Relaxed surfaces of Sc2Co3Ge5 (Cmc21)

Miller indices refer to the conventional cell with roughly a = 3.9 Å, b = 23.3 Å, c = 6.4 Å. A slab's termination, or an adsorbate's site, needn't be the most stable one. Unless it was free, the lattice is the bulk crystal's, which may come from another functional.

A (010) slab (6 Co, 10 Ge and 4 Sc atoms), relaxed in PBEsol:
20
Lattice="3.9054 0 0 0 6.3812 0 0 0 25.173" pbc="T T F"
Ge 1.953 4.519 7.491
Ge 1.953 0.681 7.849
Co 0 5.763 8.043
Sc 0 2.824 8.373
Co 1.953 5.089 9.901
Ge 0 0.278 10.053
Ge 1.953 2.697 10.332
Co 0 2.116 11.412
Ge 0 4.523 11.442
Sc 1.953 0.268 12.094
Sc 1.953 3.459 13.079
Ge 0 1.333 13.731
Co 0 5.307 13.761
Ge 1.953 5.887 14.841
Ge 0 3.469 15.12
Co 1.953 1.899 15.272
Sc 0 6.015 16.8
Co 0 2.572 17.13
Ge 1.953 3.872 17.324
Ge 1.953 1.328 17.682

A (041) slab (18 Co, 30 Ge and 12 Sc atoms), relaxed in PBEsol with the first 24 atoms held:
60
Lattice="3.9054 0 0 -1.9527 17.2614 0 0 0 28.5058" pbc="T T F"
Sc 0 12.841 11.747
Sc 1.953 8.179 12.245
Ge 0 3.561 12.463
Ge 1.953 14.728 12.462
Co 0 5.977 12.589
Ge 1.953 11.062 12.561
Co 0 9.96 12.954
Ge 1.953 1.214 13.086
Co 0 15.991 13.13
Ge 1.953 5.688 13.723
Co 1.953 12.957 13.977
Ge 0 7.87 14.149
Ge 1.953 16.832 14.217
Co 0 1.997 14.281
Ge 0 11.69 14.693
Ge 0 14.327 14.857
Ge 1.953 3.158 15.017
Sc 1.953 9.823 15.178
Co 1.953 7.275 15.478
Sc 0 5.044 15.57
Sc 1.953 0.297 16.043
Sc 1.953 12.896 16.542
Ge 0 2.185 16.759
Ge 0 8.279 16.759
Sc 1.953 3.462 8.047
Sc 0 8.334 7.993
Ge 1.953 6.28 8.111
Ge 1.953 10.252 8.213
Co 0 1.56 8.306
Co 0 5.224 8.682
Ge 0 13.716 8.817
Co 0 11.268 8.959
Ge 1.953 0.907 9.283
Co 1.953 8.178 9.673
Ge 0 3.177 9.914
Ge 1.953 12.181 9.947
Co 1.953 14.525 10.09
Ge 0 6.947 10.444
Ge 0 9.606 10.595
Ge 0 15.725 10.608
Sc 1.953 5.104 10.869
Co 1.953 2.523 11.145
Sc 0 0.355 11.262
Co 0 10.711 16.874
Ge 1.953 15.772 16.878
Co 0 14.642 17.258
Co 1.953 3.468 17.365
Ge 1.953 5.925 17.395
Ge 1.953 10.383 18.011
Co 0 0.344 18.347
Ge 0 12.582 18.43
Co 0 6.786 18.537
Ge 0 4.419 18.57
Ge 1.953 1.649 18.816
Ge 0 16.368 19.029
Ge 1.953 7.672 19.386
Sc 1.953 14.459 19.426
Sc 0 9.604 19.67
Co 1.953 11.958 19.808
Ge 0 12.252 20.974

A (021) slab (12 Co, 20 Ge and 8 Sc atoms), relaxed in PBEsol with the first 17 atoms held:
40
Lattice="3.9054 0 0 -1.9527 13.2589 0 0 0 26.3977" pbc="T T F"
Co 0 1.351 11.025
Sc 1.953 11.255 11.145
Co 1.953 4.495 11.207
Ge 0 13.179 11.292
Ge 1.953 6.86 11.97
Ge 0 9.283 12.141
Ge 1.953 2.361 12.301
Ge 0 4.939 12.508
Co 0 11.527 13.044
Sc 0 0.462 13.431
Co 0 7.214 13.354
Ge 1.953 10.886 14.023
Ge 1.953 8.073 14.427
Sc 1.953 5.035 14.47
Co 1.953 1.918 14.679
Ge 0 3.088 14.664
Ge 0 12.813 15.133
Ge 1.953 7.21 8.006
Sc 1.953 10.366 8.013
Co 0 8.237 8.253
Ge 1.953 4.598 8.671
Ge 1.953 13.186 8.822
Co 0 12.067 9.114
Sc 1.953 1.842 9.235
Ge 0 9.873 9.729
Sc 0 6.562 10.07
Ge 0 3.593 10.173
Co 1.953 8.631 10.236
Sc 0 9.705 15.588
Ge 0 6.567 15.809
Co 1.953 11.837 16.163
Sc 0 1.076 16.706
Co 0 4.33 16.672
Co 1.953 7.657 16.735
Ge 1.953 2.977 16.914
Ge 1.953 5.456 17.55
Ge 0 12.157 17.646
Ge 1.953 9.969 17.657
Ge 0 8.023 18.155
Co 0 10.208 18.846

A (061) slab (24 Co, 40 Ge and 16 Sc atoms), relaxed in PBEsol with the first 38 atoms held:
80
Lattice="3.9054 0 0 -1.9527 22.3954 0 0 0 29.5642" pbc="T T F"
Ge 1.953 9.193 11.902
Co 1.953 17.567 12.018
Sc 1.953 6.302 12.145
Co 1.953 0.581 12.179
Ge 1.953 15.173 12.421
Co 0 8.187 12.499
Ge 0 18.847 12.517
Sc 1.953 20.804 12.698
Co 0 4.207 12.905
Co 1.953 11.324 12.928
Ge 0 1.812 13.245
Ge 0 12.837 13.529
Ge 0 10.218 13.874
Ge 1.953 4.142 14.074
Ge 0 6.365 14.073
Sc 0 16.237 14.073
Ge 0 22.024 14.307
Ge 1.953 18.226 14.413
Sc 1.953 8.479 14.708
Co 0 19.594 14.827
Ge 1.953 14.648 15.213
Co 0 0.626 15.329
Co 1.953 6.036 15.491
Sc 1.953 11.757 15.457
Ge 1.953 20.628 15.732
Ge 1.953 1.906 15.829
Co 0 13.641 15.811
Sc 0 3.863 16.01
Co 0 9.662 16.217
Co 1.953 16.779 16.24
Ge 0 7.267 16.556
Ge 0 18.292 16.841
Ge 0 15.673 17.186
Ge 1.953 9.596 17.385
Ge 0 11.819 17.385
Sc 0 21.691 17.385
Ge 1.953 5.083 17.618
Ge 0 1.286 17.725
Ge 1.953 7.577 7.825
Ge 0 11.071 7.758
Sc 0 5.636 7.943
Ge 1.953 3.658 8.444
Co 0 8.719 8.354
Co 1.953 12.141 8.838
Sc 1.953 0.913 8.881
Ge 0 13.436 8.986
Co 0 2.709 9.214
Ge 1.953 9.813 9.17
Co 1.953 5.809 9.631
Sc 1.953 15.206 9.616
Co 1.953 21.17 9.606
Ge 1.953 18.974 10.168
Ge 0 7.381 10.258
Ge 0 4.745 10.617
Ge 0 21.109 10.726
Ge 0 0.887 10.772
Sc 0 10.841 10.851
Ge 0 16.61 10.89
Ge 1.953 12.794 11.106
Sc 1.953 3.013 11.376
Co 0 14.15 11.526
Sc 1.953 13.862 17.915
Co 1.953 2.668 18.068
Ge 1.953 20.087 18.464
Co 0 6.167 18.594
Co 1.953 11.501 18.849
Sc 1.953 17.131 18.793
Ge 0 3.844 19.072
Co 0 19.086 19.124
Sc 0 9.243 19.176
Ge 1.953 7.234 19.255
Co 1.953 22.154 19.621
Ge 1.953 1.155 19.82
Co 0 15.095 19.757
Ge 0 12.394 19.901
Ge 0 21.125 20.572
Ge 1.953 14.186 20.658
Ge 0 17.343 20.732
Sc 1.953 19.305 21.095
Co 1.953 16.37 21.24
